Relaxed point defects in GeAl5Ti2 (P-4m2)

Each is one defect in a periodic cell, named by the atoms that it adds and removes. Nearby atoms may have rearranged, and its site needn't be the most stable one. Unless it was free, the lattice is the bulk crystal's, which may come from another functional.

One interstitial H atom (Al20Ge4HTi8), relaxed in r2SCAN with the lattice free:
33
Lattice="7.6429 0 0 -3.8214 -3.822 8.4963 -15.2857 -15.288 16.9925" pbc="T T T"
Ti 0.019 -1.879 2.097
Ti 3.834 -1.879 2.097
Al -3.79 -3.795 4.246
Al 0 -3.795 4.246
Al 1.926 -1.938 4.227
Ti -1.895 -3.795 6.408
Ti 1.926 -3.795 6.396
Ge -3.796 -7.617 8.501
Ge 0.006 -7.617 8.501
Al -1.895 -5.703 8.488
Al 1.926 -5.697 8.498
Al -5.716 -7.617 10.699
Al -1.895 -7.617 10.674
Al -7.569 -11.439 12.721
Al -3.864 -11.439 12.721
Al -5.716 -9.513 12.74
Al -1.895 -9.473 12.723
H -9.538 -11.439 13.112
Al -7.623 -9.524 14.775
Al -3.81 -9.524 14.775
Ti -9.538 -11.439 14.908
Ti -5.716 -11.439 14.896
Ge -11.452 -15.261 16.99
Ge -7.624 -15.261 16.99
Al -9.538 -13.358 16.994
Al -5.716 -13.353 16.985
Al -13.359 -15.261 19.142
Ti -11.452 -13.355 19.089
Ti -7.624 -13.355 19.089
Al -9.538 -15.261 19.17
Al -17.181 -17.187 21.236
Al -15.274 -17.176 23.271
Al -11.445 -17.176 23.271
